Relaxed surfaces of Ba2CdNbO6 (Fm-3m)

Miller indices refer to the conventional cell with roughly a = 8.4 Å. A slab's termination, or an adsorbate's site, needn't be the most stable one. Unless it was free, the lattice is the bulk crystal's, which may come from another functional.

A (331) slab (12 Ba, 6 Cd, 6 Nb and 36 O atoms, net moment 3.8 μB), relaxed in r2SCAN with the first 24 atoms held:
60
Lattice="5.9263 0 0 2.9632 12.9161 0 0 0 27.3365" pbc="T T F"
O 2.963 4.194 11.637
Ba 5.926 4.079 11.664
O 4.528 10.556 11.745
O 7.324 10.556 11.745
Cd 2.963 2.039 12.145
O 1.565 6.439 12.544
O 4.361 6.439 12.544
Ba 0 0 12.626
O 5.926 12.801 12.653
Nb 5.926 10.877 13.106
Ba 2.963 8.837 13.587
O 5.926 8.952 13.56
O 1.398 2.398 13.668
O 4.528 2.398 13.668
Cd 5.926 6.798 14.068
Ba 2.963 4.759 14.548
O 4.528 11.197 14.467
O 7.324 11.197 14.467
O 5.926 4.644 14.575
Nb 5.926 2.719 15.029
Ba 2.963 0.68 15.51
O 5.926 0.795 15.483
O 4.361 7.157 15.591
O 7.491 7.157 15.591
O 4.237 1.065 8.214
O 7.361 9.667 8.269
O 6.256 3.021 8.355
O 6.11 9.645 8.432
Cd 5.937 5.122 8.512
Ba 2.937 3.337 8.967
Nb 5.774 1.281 9.222
O 3.163 12.291 9.48
O 4.369 5.633 9.782
O 1.524 5.755 9.815
Ba 5.887 12.276 9.905
O 1.649 1.572 10.243
Cd 2.958 10.193 10.266
O 4.818 1.762 10.736
O 3.03 8.056 10.703
Ba 5.915 8.038 10.946
Nb 2.96 6.135 11.19
Cd 2.943 11.558 15.993
Ba 5.883 9.362 16.297
O 1.391 2.982 16.46
O 4.53 2.987 16.517
O 3.096 9.466 16.641
Nb 2.894 7.398 16.993
Ba 5.903 5.591 17.341
O 6.996 11.711 17.533
O 3.194 5.609 17.562
Cd 2.914 3.459 17.975
Ba 5.87 1.502 18.231
O 7.411 7.865 18.198
O 4.29 8.307 18.186
O 4.106 11.981 18.377
O 3.156 1.275 18.828
Nb 5.878 12.334 18.885
O 0.984 3.726 19.003
Ba 2.571 9.905 19.3
O 6.469 11.445 20.334

A (331) slab (12 Ba, 6 Cd, 6 Nb and 36 O atoms, net moment 3.6 μB), relaxed in r2SCAN with the first 24 atoms held:
60
Lattice="5.9263 0 0 2.9632 12.9161 0 0 0 27.2553" pbc="T T F"
O 2.963 4.194 11.637
Ba 5.926 4.079 11.664
O 4.528 10.556 11.745
O 7.324 10.556 11.745
Cd 2.963 2.039 12.145
O 1.565 6.439 12.544
O 4.361 6.439 12.544
Ba 0 0 12.626
O 5.926 12.801 12.653
Nb 5.926 10.877 13.106
Ba 2.963 8.837 13.587
O 5.926 8.952 13.56
O 1.398 2.398 13.668
O 4.528 2.398 13.668
Cd 5.926 6.798 14.068
Ba 2.963 4.759 14.548
O 4.528 11.197 14.467
O 7.324 11.197 14.467
O 5.926 4.644 14.575
Nb 5.926 2.719 15.029
Ba 2.963 0.68 15.51
O 5.926 0.795 15.483
O 4.361 7.157 15.591
O 7.491 7.157 15.591
O 1.576 0.99 8.104
O 4.351 0.99 8.104
O 5.306 9.585 8.229
O 6.547 9.585 8.229
Cd 5.926 5.267 8.524
O 5.926 3.21 8.645
Ba 2.963 3.12 8.84
Nb 5.926 1.184 9.043
O 2.963 12.214 9.688
O 1.543 5.847 9.808
O 4.383 5.847 9.808
Ba 5.926 12.329 9.793
Cd 2.963 10.174 10.276
O 1.255 1.688 10.691
O 4.671 1.688 10.691
O 2.963 8.102 10.769
Ba 5.926 8.047 10.959
Nb 2.963 6.128 11.153
Cd 2.963 11.529 15.949
Ba 5.926 9.381 16.308
O 1.362 2.922 16.551
O 4.564 2.922 16.551
O 2.963 9.457 16.578
Nb 2.963 7.473 17.046
Ba 5.926 5.795 17.321
O 2.963 5.525 17.511
Cd 2.963 3.452 17.892
O 4.436 12.004 17.916
O 7.416 12.004 17.916
Ba 5.926 1.409 18.099
O 4.381 7.938 18.258
O 7.472 7.938 18.258
Nb 5.926 12.463 18.935
O 2.963 1.459 19
Ba 2.963 9.877 19.188
O 5.926 11.486 20.425

A (311) slab (10 Ba, 5 Cd, 5 Nb and 30 O atoms, net moment 2.7 μB), relaxed in r2SCAN with the first 16 atoms held:
50
Lattice="5.9263 0 0 -2.9632 9.8277 0 0 0 28.3994" pbc="T T F"
Nb 0 5.361 12.322
O -1.398 6.625 12.918
O 1.398 6.625 12.918
Ba 0 1.787 12.954
O 2.963 1.737 13.061
Cd 2.963 8.041 13.586
O 0 4.517 14.111
Ba 2.963 4.467 14.217
O -1.398 9.456 14.253
O 1.398 9.456 14.253
Nb 2.963 0.893 14.849
O 1.565 2.158 15.445
O 4.361 2.158 15.445
Ba 0 7.147 15.481
O 2.963 7.097 15.588
Cd 0 3.574 16.113
Ba 2.963 1.038 8.148
O 0 1.241 8.086
Cd 0 7.371 8.773
O -1.556 8.723 8.805
O 1.556 8.723 8.805
O 2.963 3.632 9.047
Ba 0 3.44 9.424
Nb 0 0.021 9.589
O 1.425 1.213 10.405
O 4.502 1.213 10.405
O 0 6.066 10.361
Ba 2.963 6.231 10.634
Cd 2.963 2.683 11.081
O 2.963 8.845 11.36
O 1.398 4.112 11.699
O 4.528 4.112 11.699
Ba 0 9.057 11.824
O 2.963 0.077 16.626
Ba 2.963 9.63 16.595
O 1.55 4.94 16.827
O 4.377 4.94 16.827
Nb 2.963 6.246 17.506
Ba 2.963 2.789 17.842
O -1.512 7.48 17.99
O 1.512 7.48 17.99
Cd 0 8.969 18.588
O 0 3.013 18.976
O 2.963 5.254 19.118
Ba 0 5.58 19.078
O 1.447 0.606 19.304
O 4.479 0.606 19.304
Nb 0 1.486 19.952
O 0.669 1.794 21.96
O 5.257 1.794 21.96

A (210) slab (12 Ba, 6 Cd, 6 Nb and 36 O atoms, net moment 5.9 μB), relaxed in r2SCAN with the first 24 atoms held:
60
Lattice="8.3811 0 0 -4.1905 9.3703 0 0 0 27.0444" pbc="T T F"
Ba 2.095 0.937 11.648
Ba 6.286 0.937 11.648
O 4.191 5.517 11.595
O 0 5.728 11.701
O 4.191 2.864 12.48
O -1.977 7.496 12.585
Nb 0 7.496 12.585
O 1.977 7.496 12.585
Cd 4.191 7.496 12.585
O 0 2.758 12.691
Ba -2.095 4.685 13.522
Ba 2.095 4.685 13.522
O 0 9.265 13.469
O 0 0.106 13.575
O 0 6.612 14.354
Nb 0 1.874 14.459
O 1.977 1.874 14.459
Cd 4.191 1.874 14.459
O 6.404 1.874 14.459
O 4.191 6.506 14.565
O 0 3.643 15.343
O 4.191 3.854 15.449
Ba -2.095 8.433 15.396
Ba 2.095 8.433 15.396
O 7.65 0.646 7.158
Ba 6.289 2.866 8.152
O -2.312 9.085 8.549
O 2.055 9.201 8.682
Nb 0.029 0.089 8.801
O -0.379 4.843 8.804
Cd 4.031 0.041 8.857
O 4.376 4.718 9.002
O -0.043 1.623 9.802
O 4.295 1.974 9.772
Ba 2.019 6.425 9.875
Ba -2.185 6.495 9.963
O 4.012 8.159 10.2
Nb 4.113 3.749 10.63
Cd 0.02 3.743 10.708
O 2.209 3.759 10.732
O 6.208 3.666 10.755
O -0.035 8.331 10.75
O 0.035 1.039 16.294
O -2.209 5.611 16.313
Cd -0.02 5.627 16.336
O 2.173 5.704 16.29
Nb 4.268 5.621 16.414
O 4.369 1.212 16.844
Ba 2.185 2.876 17.081
Ba 6.362 2.945 17.169
O 0.043 7.747 17.242
O 4.087 7.396 17.273
O 4.005 4.652 18.042
O 0.379 4.527 18.24
Cd -4.031 9.329 18.188
Nb -0.029 9.282 18.244
O 6.327 0.169 18.363
O 2.312 0.285 18.495
Ba 2.092 6.505 18.892
O 0.731 8.725 19.886

A (100) slab (12 Ba, 6 Cd, 6 Nb and 36 O atoms, net moment 5.4 μB), relaxed in r2SCAN with the first 28 atoms held:
60
Lattice="8.3811 0 0 0 8.3811 0 0 0 28.3716" pbc="T T F"
O 4.191 0 11.973
O 0 4.191 11.973
Ba 2.095 2.095 12.091
Ba 6.286 2.095 12.091
Ba 2.095 6.286 12.091
Ba 6.286 6.286 12.091
O 0 0 12.209
O 4.191 4.191 12.209
Nb 0 0 14.186
O 1.977 0 14.186
Cd 4.191 0 14.186
O 6.404 0 14.186
O 0 1.977 14.186
O 4.191 2.213 14.186
Cd 0 4.191 14.186
O 2.213 4.191 14.186
Nb 4.191 4.191 14.186
O 6.168 4.191 14.186
O 4.191 6.168 14.186
O 0 6.404 14.186
O 0 0 16.163
O 4.191 4.191 16.163
Ba 2.095 2.095 16.281
Ba 6.286 2.095 16.281
Ba 2.095 6.286 16.281
Ba 6.286 6.286 16.281
O 4.191 0 16.399
O 0 4.191 16.399
O 3.67 0 8.05
O 0.52 4.191 8.05
Ba 2.095 2.095 8.219
Ba 2.095 6.286 8.219
O 2.1 0 9.711
O 2.09 4.191 9.711
O 6.135 0 9.919
O 6.437 4.191 9.919
Nb 4.297 0 10.013
Cd 8.279 0 10.036
O 4.03 1.966 10.023
O 0.16 2.225 10.023
Cd 4.293 4.191 10.036
Nb 8.274 4.191 10.013
O 0.16 6.156 10.023
O 4.03 6.415 10.023
Cd 8.279 0 18.335
O 4.03 1.966 18.349
O 0.16 2.225 18.349
Cd 4.293 4.191 18.335
O 0.16 6.156 18.349
O 4.03 6.415 18.349
Nb 4.297 0 18.359
Nb 8.274 4.191 18.359
O 6.135 0 18.453
O 6.437 4.191 18.453
O 2.1 0 18.66
O 2.09 4.191 18.66
Ba 2.095 2.095 20.153
Ba 2.095 6.286 20.153
O 3.67 0 20.322
O 0.52 4.191 20.322
